Relaxed structures from a DFT study of TaBr3 adsorbed on Si-terminated TaSi2(10-12)

They can include metastable forms and reference structures, such as a clean host or a free molecule. Learned potentials proposed many of the starting structures, and made any amorphous part.

A slab (Br3Si60Ta28), relaxed in rev-vdW-DF2 with the first 45 atoms held:
91
Lattice="14.3049 0 0 -4.6427 10.6756 0 0 0 25" pbc="T T F"
Si 10.787 1.638 6
Si 6.519 2.264 6.038
Si -0.298 5.197 6
Si 9.74 5.822 6.038
Si 2.923 8.755 6
Si -1.344 9.381 6.038
Si 13.721 0.529 6.488
Si 2.636 4.087 6.488
Si 5.857 7.646 6.488
Ta 8.317 0.564 6.88
Si 4.068 1.101 6.86
Ta 11.538 4.123 6.88
Si 7.289 4.66 6.86
Ta 0.454 7.681 6.88
Si 10.509 8.218 6.86
Ta 0.257 3.004 7.31
Ta 3.478 6.563 7.31
Ta 6.698 10.121 7.31
Ta 1.67 0.107 7.74
Ta 4.891 3.665 7.74
Ta 8.112 7.224 7.74
Si 9.069 3.049 7.759
Si -2.015 6.607 7.759
Si 1.205 10.166 7.759
Si 12.182 1.921 8.132
Si 1.098 5.48 8.132
Si 4.319 9.038 8.132
Si 6.761 2.045 8.581
Si 2.493 2.671 8.62
Si 9.981 5.604 8.581
Si 5.714 6.229 8.62
Si -1.103 9.162 8.581
Si 8.935 9.788 8.62
Si 9.695 0.936 9.069
Si -1.389 4.494 9.069
Si 1.831 8.053 9.069
Si 0.042 1.508 9.442
Si 3.263 5.067 9.442
Si 6.483 8.625 9.442
Ta 4.291 0.971 9.461
Ta 7.512 4.53 9.461
Ta 10.733 8.088 9.461
Ta 10.536 3.411 9.891
Ta -0.548 6.97 9.891
Ta 2.672 10.528 9.891
Si 5.039 3.44 10.299
Ta 0.861 4.062 10.322
Si 8.252 6.997 10.306
Ta 4.077 7.639 10.312
Si -2.811 10.575 10.309
Ta 11.962 0.56 10.432
Si 8.143 2.326 10.684
Si 11.394 5.875 10.728
Si 0.318 9.444 10.723
Si 1.697 6.635 11.143
Si 9.235 9.562 11.122
Si 2.72 2.464 11.236
Si 12.81 3.149 11.169
Si 5.921 6.018 11.238
Si 4.932 10.222 11.21
Si 5.646 1.379 11.689
Si 8.887 4.923 11.725
Si -2.162 8.465 11.674
Ta 0.339 1.407 11.996
Ta 3.515 4.948 12.001
Ta 6.712 8.504 12.041
Si 10.248 1.936 12.109
Si -0.717 5.457 12.079
Si 2.534 9.063 12.229
Ta 3.316 0.244 12.39
Ta 6.535 3.798 12.368
Ta 9.74 7.369 12.384
Ta 7.886 0.924 12.858
Ta 11.156 4.462 12.927
Si 4.317 7.417 12.945
Ta 0.078 8.035 12.918
Si 1.103 3.875 13.038
Si 12.359 1.976 13.22
Si 4.121 2.677 13.239
Si 7.353 6.211 13.239
Si 8.174 10.338 13.207
Si -3.683 9.8 13.293
Si 1.92 6.242 13.529
Si 8.798 3.305 13.6
Si -2.414 6.934 13.633
Si 4.852 9.757 13.605
Si 0.971 10.521 13.608
Ta -0.404 5.677 14.651
Br 11.96 4.122 15.505
Br -0.008 8.09 15.682
Br 0.908 4.799 16.633

A slab (Br3Si60Ta28), relaxed in rev-vdW-DF2 with the first 45 atoms held:
91
Lattice="14.3049 0 0 -4.6427 10.6756 0 0 0 25" pbc="T T F"
Si 10.787 1.638 6
Si 6.519 2.264 6.038
Si -0.298 5.197 6
Si 9.74 5.822 6.038
Si 2.923 8.755 6
Si -1.344 9.381 6.038
Si 13.721 0.529 6.488
Si 2.636 4.087 6.488
Si 5.857 7.646 6.488
Ta 8.317 0.564 6.88
Si 4.068 1.101 6.86
Ta 11.538 4.123 6.88
Si 7.289 4.66 6.86
Ta 0.454 7.681 6.88
Si 10.509 8.218 6.86
Ta 0.257 3.004 7.31
Ta 3.478 6.563 7.31
Ta 6.698 10.121 7.31
Ta 1.67 0.107 7.74
Ta 4.891 3.665 7.74
Ta 8.112 7.224 7.74
Si 9.069 3.049 7.759
Si -2.015 6.607 7.759
Si 1.205 10.166 7.759
Si 12.182 1.921 8.132
Si 1.098 5.48 8.132
Si 4.319 9.038 8.132
Si 6.761 2.045 8.581
Si 2.493 2.671 8.62
Si 9.981 5.604 8.581
Si 5.714 6.229 8.62
Si -1.103 9.162 8.581
Si 8.935 9.788 8.62
Si 9.695 0.936 9.069
Si -1.389 4.494 9.069
Si 1.831 8.053 9.069
Si 0.042 1.508 9.442
Si 3.263 5.067 9.442
Si 6.483 8.625 9.442
Ta 4.291 0.971 9.461
Ta 7.512 4.53 9.461
Ta 10.733 8.088 9.461
Ta 10.536 3.411 9.891
Ta -0.548 6.97 9.891
Ta 2.672 10.528 9.891
Ta 11.945 0.503 10.323
Si 5.031 3.439 10.306
Ta 0.856 4.08 10.312
Si 8.273 7.016 10.309
Si -2.824 10.557 10.299
Ta 4.098 7.678 10.432
Si 8.173 2.316 10.728
Si 11.402 5.885 10.722
Si 0.278 9.443 10.684
Si 12.781 3.075 11.142
Si 6.013 6.003 11.122
Si 2.7 2.46 11.238
Si 1.711 6.664 11.21
Si 9.161 9.58 11.236
Si 4.946 10.266 11.169
Si 5.667 1.365 11.725
Si 8.922 4.906 11.675
Si -2.218 8.496 11.689
Ta 0.294 1.388 12.001
Ta 3.49 4.945 12.043
Ta 6.78 8.523 11.996
Si 10.368 1.9 12.079
Si 2.383 9.053 12.108
Si -0.687 5.505 12.229
Ta 3.314 0.239 12.368
Ta 6.519 3.811 12.384
Ta 9.758 7.361 12.389
Ta 7.936 0.903 12.926
Si 1.097 3.859 12.944
Ta 11.162 4.477 12.918
Ta 0.022 8.042 12.859
Si 12.188 0.318 13.039
Si 4.132 2.652 13.239
Si 4.954 6.778 13.21
Si 4.494 9.09 13.219
Si -3.742 9.793 13.24
Si 7.401 6.242 13.292
Si 13.006 2.687 13.528
Si 8.671 3.374 13.634
Si 1.63 6.199 13.606
Si -2.25 6.964 13.609
Si 0.935 10.424 13.6
Ta 10.682 2.12 14.651
Br 8.748 0.554 15.503
Br 11.071 4.535 15.679
Br 11.999 1.253 16.635

A slab (Br3Si60Ta28), relaxed in rev-vdW-DF2 with the first 45 atoms held:
91
Lattice="14.3049 0 0 -4.6427 10.6756 0 0 0 25" pbc="T T F"
Si 10.787 1.638 6
Si 6.519 2.264 6.038
Si -0.298 5.197 6
Si 9.74 5.822 6.038
Si 2.923 8.755 6
Si -1.344 9.381 6.038
Si 13.721 0.529 6.488
Si 2.636 4.087 6.488
Si 5.857 7.646 6.488
Ta 8.317 0.564 6.88
Si 4.068 1.101 6.86
Ta 11.538 4.123 6.88
Si 7.289 4.66 6.86
Ta 0.454 7.681 6.88
Si 10.509 8.218 6.86
Ta 0.257 3.004 7.31
Ta 3.478 6.563 7.31
Ta 6.698 10.121 7.31
Ta 1.67 0.107 7.74
Ta 4.891 3.665 7.74
Ta 8.112 7.224 7.74
Si 9.069 3.049 7.759
Si -2.015 6.607 7.759
Si 1.205 10.166 7.759
Si 12.182 1.921 8.132
Si 1.098 5.48 8.132
Si 4.319 9.038 8.132
Si 6.761 2.045 8.581
Si 2.493 2.671 8.62
Si 9.981 5.604 8.581
Si 5.714 6.229 8.62
Si -1.103 9.162 8.581
Si 8.935 9.788 8.62
Si 9.695 0.936 9.069
Si -1.389 4.494 9.069
Si 1.831 8.053 9.069
Si 0.042 1.508 9.442
Si 3.263 5.067 9.442
Si 6.483 8.625 9.442
Ta 4.291 0.971 9.461
Ta 7.512 4.53 9.461
Ta 10.733 8.088 9.461
Ta 10.536 3.411 9.891
Ta -0.548 6.97 9.891
Ta 2.672 10.528 9.891
Ta 11.942 0.518 10.316
Si 5.05 3.454 10.304
Ta 0.863 4.09 10.319
Si 8.269 7.002 10.302
Ta 4.082 7.623 10.308
Si -2.829 10.555 10.297
Si 8.184 2.321 10.734
Si 11.405 5.885 10.698
Si 0.303 9.428 10.745
Si 2.706 2.477 11.235
Si 12.779 3.086 11.177
Si 5.936 6.016 11.229
Si 1.69 6.654 11.186
Si 4.918 10.207 11.167
Si 9.147 9.58 11.256
Si 5.698 1.377 11.672
Si 8.879 4.928 11.694
Si -2.178 8.479 11.727
Ta 0.29 1.409 12.032
Ta 3.534 4.984 12.011
Ta 6.733 8.51 12.005
Si 2.5 9.016 12.037
Si 10.396 1.939 12.234
Si -0.662 5.481 12.224
Ta 3.296 0.265 12.368
Ta 6.546 3.809 12.387
Ta 9.781 7.353 12.369
Ta 7.931 0.892 12.939
Ta 11.133 4.481 12.853
Si 12.198 0.308 12.95
Si 1.158 3.8 12.962
Si 4.321 7.452 12.999
Ta 0.117 8.044 13.001
Si 4.159 2.691 13.22
Si 7.345 6.24 13.228
Si -3.698 9.779 13.238
Si 12.791 2.693 13.592
Si 8.857 3.386 13.617
Si 1.783 6.154 13.574
Si -2.248 6.844 13.59
Si 5.113 9.774 13.566
Si 0.8 10.555 13.602
Ta 2.688 9.106 14.601
Br 7.811 0.804 15.747
Br 0.317 8.427 15.758
Br 3.769 7.821 16.484

A slab (Br3Si60Ta28), relaxed in rev-vdW-DF2 with the first 45 atoms held:
91
Lattice="14.3049 0 0 -4.6427 10.6756 0 0 0 25" pbc="T T F"
Si 10.787 1.638 6
Si 6.519 2.264 6.038
Si -0.298 5.197 6
Si 9.74 5.822 6.038
Si 2.923 8.755 6
Si -1.344 9.381 6.038
Si 13.721 0.529 6.488
Si 2.636 4.087 6.488
Si 5.857 7.646 6.488
Ta 8.317 0.564 6.88
Si 4.068 1.101 6.86
Ta 11.538 4.123 6.88
Si 7.289 4.66 6.86
Ta 0.454 7.681 6.88
Si 10.509 8.218 6.86
Ta 0.257 3.004 7.31
Ta 3.478 6.563 7.31
Ta 6.698 10.121 7.31
Ta 1.67 0.107 7.74
Ta 4.891 3.665 7.74
Ta 8.112 7.224 7.74
Si 9.069 3.049 7.759
Si -2.015 6.607 7.759
Si 1.205 10.166 7.759
Si 12.182 1.921 8.132
Si 1.098 5.48 8.132
Si 4.319 9.038 8.132
Si 6.761 2.045 8.581
Si 2.493 2.671 8.62
Si 9.981 5.604 8.581
Si 5.714 6.229 8.62
Si -1.103 9.162 8.581
Si 8.935 9.788 8.62
Si 9.695 0.936 9.069
Si -1.389 4.494 9.069
Si 1.831 8.053 9.069
Si 0.042 1.508 9.442
Si 3.263 5.067 9.442
Si 6.483 8.625 9.442
Ta 4.291 0.971 9.461
Ta 7.512 4.53 9.461
Ta 10.733 8.088 9.461
Ta 10.536 3.411 9.891
Ta -0.548 6.97 9.891
Ta 2.672 10.528 9.891
Ta 11.945 0.506 10.307
Si 5.034 3.438 10.297
Ta 0.858 4.076 10.316
Si 8.27 7.012 10.304
Ta 4.084 7.648 10.319
Si -2.816 10.56 10.302
Si 8.166 2.311 10.745
Si 11.405 5.88 10.733
Si 0.32 9.444 10.698
Si 12.782 3.09 11.167
Si 5.928 6.035 11.233
Si 1.695 6.644 11.177
Si 9.157 9.575 11.229
Si 4.91 10.211 11.185
Si 2.705 2.463 11.255
Si 5.685 1.362 11.727
Si 8.918 4.936 11.673
Si -2.205 8.487 11.693
Ta 0.293 1.393 12.006
Si 10.363 1.899 12.037
Ta 3.511 4.968 12.032
Ta 6.755 8.542 12.011
Si -0.689 5.497 12.234
Si 2.56 9.04 12.225
Ta 3.34 0.237 12.369
Ta 6.517 3.823 12.368
Ta 9.767 7.367 12.387
Ta 11.153 4.451 12.938
Ta 0.048 8.039 12.852
Si 12.185 0.334 12.998
Ta 7.98 0.926 13
Si 1.113 3.867 12.951
Si 4.38 7.357 12.96
Si 4.165 2.662 13.237
Si 7.376 6.25 13.221
Si -3.738 9.798 13.228
Si 12.976 2.653 13.567
Si 8.662 3.438 13.604
Si 1.707 6.251 13.592
Si -2.227 6.945 13.616
Si 5 9.708 13.574
Si 0.972 10.402 13.589
Ta 10.551 1.992 14.602
Br 11.038 4.366 15.745
Br 8.181 1.306 15.756
Br 11.631 0.703 16.484

A slab (Br3Si60Ta28), relaxed in rev-vdW-DF2 with the first 45 atoms held:
91
Lattice="14.3049 0 0 -4.6427 10.6756 0 0 0 25" pbc="T T F"
Si 10.787 1.638 6
Si 6.519 2.264 6.038
Si -0.298 5.197 6
Si 9.74 5.822 6.038
Si 2.923 8.755 6
Si -1.344 9.381 6.038
Si 13.721 0.529 6.488
Si 2.636 4.087 6.488
Si 5.857 7.646 6.488
Ta 8.317 0.564 6.88
Si 4.068 1.101 6.86
Ta 11.538 4.123 6.88
Si 7.289 4.66 6.86
Ta 0.454 7.681 6.88
Si 10.509 8.218 6.86
Ta 0.257 3.004 7.31
Ta 3.478 6.563 7.31
Ta 6.698 10.121 7.31
Ta 1.67 0.107 7.74
Ta 4.891 3.665 7.74
Ta 8.112 7.224 7.74
Si 9.069 3.049 7.759
Si -2.015 6.607 7.759
Si 1.205 10.166 7.759
Si 12.182 1.921 8.132
Si 1.098 5.48 8.132
Si 4.319 9.038 8.132
Si 6.761 2.045 8.581
Si 2.493 2.671 8.62
Si 9.981 5.604 8.581
Si 5.714 6.229 8.62
Si -1.103 9.162 8.581
Si 8.935 9.788 8.62
Si 9.695 0.936 9.069
Si -1.389 4.494 9.069
Si 1.831 8.053 9.069
Si 0.042 1.508 9.442
Si 3.263 5.067 9.442
Si 6.483 8.625 9.442
Ta 4.291 0.971 9.461
Ta 7.512 4.53 9.461
Ta 10.733 8.088 9.461
Ta 10.536 3.411 9.891
Ta -0.548 6.97 9.891
Ta 2.672 10.528 9.891
Ta 11.943 0.505 10.318
Si 5.047 3.443 10.317
Ta 0.864 4.083 10.296
Si 8.256 6.998 10.292
Ta 4.066 7.633 10.294
Si -2.789 10.576 10.35
Si 8.185 2.322 10.682
Si 11.414 5.877 10.698
Si 0.315 9.43 10.729
Si 9.194 9.568 11.073
Si 12.79 3.054 11.174
Si 1.675 6.654 11.164
Si 4.917 10.169 11.155
Si 2.647 2.458 11.271
Si 5.92 6.039 11.27
Si 5.709 1.338 11.658
Si 8.872 4.918 11.7
Si -2.184 8.515 11.683
Ta 0.255 1.358 12.035
Ta 3.5 4.999 12.015
Si 10.334 1.933 12.146
Ta 6.786 8.528 12.055
Si -0.701 5.51 12.215
Si 2.533 9.028 12.23
Ta 3.392 0.27 12.423
Ta 6.574 3.802 12.367
Ta 9.748 7.328 12.357
Ta 7.934 0.917 12.828
Ta 11.127 4.407 12.789
Si 1.046 3.821 12.934
Si 4.393 7.432 12.934
Si 12.107 0.338 12.999
Ta 0.04 8.07 12.988
Si 4.265 2.76 13.084
Si 7.395 6.197 13.255
Si 9.377 9.66 13.418
Si 12.75 2.63 13.605
Si 8.881 3.319 13.632
Si 1.726 6.183 13.554
Si 5.028 9.875 13.58
Si 1.079 10.496 13.613
Si -2.416 6.589 13.767
Ta -2.604 9.01 14.257
Br 2.636 0.824 14.995
Br -0.323 8.439 15.644
Br 10.431 8.77 16.479
